Relaxed surfaces of Ti4AuN3 (P63/mmc)

Miller indices refer to the conventional cell with roughly a = 3.0 Å, c = 23.3 Å. A slab's termination, or an adsorbate's site, needn't be the most stable one. Unless it was free, the lattice is the bulk crystal's, which may come from another functional.

A (10-10) slab (8 Au, 24 N and 32 Ti atoms), relaxed in r2SCAN with the first 40 atoms held:
64
Lattice="3.0005 0 0 0 23.3616 0 0 0 29.4249" pbc="T T F"
Ti 1.5 1.245 11.681
Ti 1.5 10.436 11.681
N 1.5 14.14 11.681
N 1.5 20.903 11.681
N 0 2.459 12.547
N 0 9.222 12.547
Ti 0 12.925 12.547
Au 0 17.521 12.547
Ti 0 22.117 12.547
N 1.5 0 13.413
Ti 1.5 3.577 13.413
Ti 1.5 8.104 13.413
N 1.5 11.681 13.413
Ti 1.5 15.258 13.413
Ti 1.5 19.785 13.413
Ti 0 1.245 14.279
Au 0 5.84 14.279
Ti 0 10.436 14.279
N 0 14.14 14.279
N 0 20.903 14.279
N 1.5 2.459 15.146
N 1.5 9.222 15.146
Ti 1.5 12.925 15.146
Au 1.5 17.521 15.146
Ti 1.5 22.117 15.146
N 0 0 16.012
Ti 0 3.577 16.012
Ti 0 8.104 16.012
N 0 11.681 16.012
Ti 0 15.258 16.012
Ti 0 19.785 16.012
Ti 1.5 1.245 16.878
Au 1.5 5.84 16.878
Ti 1.5 10.436 16.878
N 1.5 14.14 16.878
N 1.5 20.903 16.878
N 0 2.459 17.744
N 0 9.222 17.744
Ti 0 12.925 17.744
Ti 0 22.117 17.744
Au 0 17.521 7.235
Ti 1.5 15.308 8.39
Ti 1.5 19.735 8.39
N 0 14.115 9.015
N 0 20.927 9.015
Ti 1.5 12.955 10.041
Au 1.5 17.521 9.982
Ti 1.5 22.088 10.041
N 0 0.067 10.761
N 0 11.614 10.761
Ti 0 15.27 10.827
Ti 0 19.773 10.827
Ti 1.5 3.589 18.598
Ti 1.5 8.092 18.598
N 1.5 11.748 18.664
N 1.5 23.295 18.664
Ti 0 1.274 19.384
Au 0 5.84 19.443
Ti 0 10.407 19.384
N 1.5 2.435 20.41
N 1.5 9.246 20.41
Ti 0 3.627 21.035
Ti 0 8.054 21.035
Au 1.5 5.84 22.19

A (10-10) slab with N2Ti4 beyond the crystal's formula (8 Au, 26 N and 36 Ti atoms), relaxed in r2SCAN:
70
Lattice="3.0005 0 0 0 23.3616 0 0 0 26.8264" pbc="T T F"
Au 0 17.521 7.049
Ti 0 13.126 7.635
Ti 0 21.917 7.635
N 1.5 11.905 8.214
N 1.5 23.137 8.214
Ti 1.5 15.541 8.381
Ti 1.5 19.502 8.381
Ti 0 0.955 9.167
Ti 0 10.726 9.167
N 0 14.38 9.203
N 0 20.662 9.203
N 1.5 2.314 9.764
N 1.5 9.367 9.764
Ti 1.5 13.128 10.033
Ti 1.5 21.914 10.033
Au 1.5 17.521 10.234
Ti 0 3.433 10.59
Ti 0 8.248 10.59
N 0 11.799 10.838
N 0 23.243 10.838
Ti 0 15.344 11.008
Ti 0 19.698 11.008
Au 1.5 5.84 11.219
Ti 1.5 1.197 11.643
Ti 1.5 10.484 11.643
N 1.5 14.238 11.855
N 1.5 20.804 11.855
N 0 2.44 12.405
N 0 9.241 12.405
Ti 0 12.957 12.636
Ti 0 22.085 12.636
Au 0 17.521 12.861
Ti 1.5 3.618 13.178
Ti 1.5 8.063 13.178
N 1.5 0 13.413
N 1.5 11.681 13.413
Ti 1.5 15.299 13.648
Ti 1.5 19.744 13.648
Au 0 5.84 13.966
Ti 0 1.277 14.19
Ti 0 10.404 14.19
N 0 14.121 14.422
N 0 20.921 14.422
N 1.5 2.558 14.972
N 1.5 9.123 14.972
Ti 1.5 12.878 15.184
Ti 1.5 22.165 15.184
Au 1.5 17.521 15.607
Ti 0 3.663 15.819
Ti 0 8.018 15.819
N 0 0.118 15.988
N 0 11.562 15.988
Ti 0 15.114 16.236
Ti 0 19.928 16.236
Au 1.5 5.84 16.592
Ti 1.5 1.448 16.793
Ti 1.5 10.233 16.793
N 1.5 13.995 17.062
N 1.5 21.048 17.062
N 0 2.699 17.624
N 0 8.982 17.624
Ti 0 12.636 17.659
Ti 0 22.407 17.659
Ti 1.5 3.86 18.445
Ti 1.5 7.821 18.445
N 1.5 0.224 18.612
N 1.5 11.457 18.612
Ti 0 1.445 19.191
Ti 0 10.236 19.191
Au 0 5.84 19.777

A (10-10) slab with Au4Ti4 beyond the crystal's formula (12 Au, 24 N and 36 Ti atoms), relaxed in r2SCAN:
72
Lattice="3.0005 0 0 0 23.3616 0 0 0 29.4249" pbc="T T F"
Au 0 17.521 7.141
Ti 1.5 15.477 8.492
Ti 1.5 19.566 8.492
Au 0 5.84 9.072
N 0 14.29 9.078
N 0 20.753 9.078
Ti 1.5 13.113 10.069
Ti 1.5 21.93 10.069
Au 1.5 17.521 10.201
Ti 0 3.642 10.823
Ti 0 8.039 10.823
N 0 11.793 10.76
N 0 23.249 10.76
Ti 0 15.33 10.967
Ti 0 19.713 10.967
Ti 1.5 1.073 11.572
Au 1.5 5.84 11.642
Ti 1.5 10.608 11.572
N 1.5 14.191 11.79
N 1.5 20.852 11.79
N 0 2.389 12.394
N 0 9.292 12.394
Ti 0 12.969 12.608
Ti 0 22.074 12.608
Au 0 17.521 12.768
Ti 1.5 3.534 13.284
Ti 1.5 8.147 13.284
N 1.5 11.698 13.377
N 1.5 23.344 13.377
Ti 1.5 15.258 13.543
Ti 1.5 19.784 13.543
Au 0 5.84 14.147
Ti 0 1.251 14.158
Ti 0 10.43 14.158
N 0 14.126 14.38
N 0 20.917 14.38
N 1.5 2.445 15.045
N 1.5 9.236 15.045
Ti 1.5 12.931 15.267
Au 1.5 17.521 15.277
Ti 1.5 22.111 15.267
Ti 0 3.577 15.882
Ti 0 8.103 15.882
N 0 0.017 16.048
N 0 11.663 16.048
Ti 0 15.215 16.141
Ti 0 19.828 16.141
Au 1.5 5.84 16.657
Ti 1.5 1.288 16.817
Ti 1.5 10.393 16.817
N 1.5 14.07 17.03
N 1.5 20.973 17.03
N 0 2.51 17.635
N 0 9.171 17.635
Au 0 17.521 17.783
Ti 0 12.754 17.853
Ti 0 22.289 17.853
Ti 1.5 3.649 18.457
Ti 1.5 8.032 18.457
Ti 1.5 15.323 18.602
Ti 1.5 19.719 18.602
N 1.5 0.112 18.665
N 1.5 11.568 18.665
Au 0 5.84 19.224
Ti 0 1.432 19.356
Ti 0 10.249 19.356
N 1.5 2.609 20.347
N 1.5 9.072 20.347
Au 1.5 17.521 20.353
Ti 0 3.796 20.933
Ti 0 7.885 20.933
Au 1.5 5.84 22.284
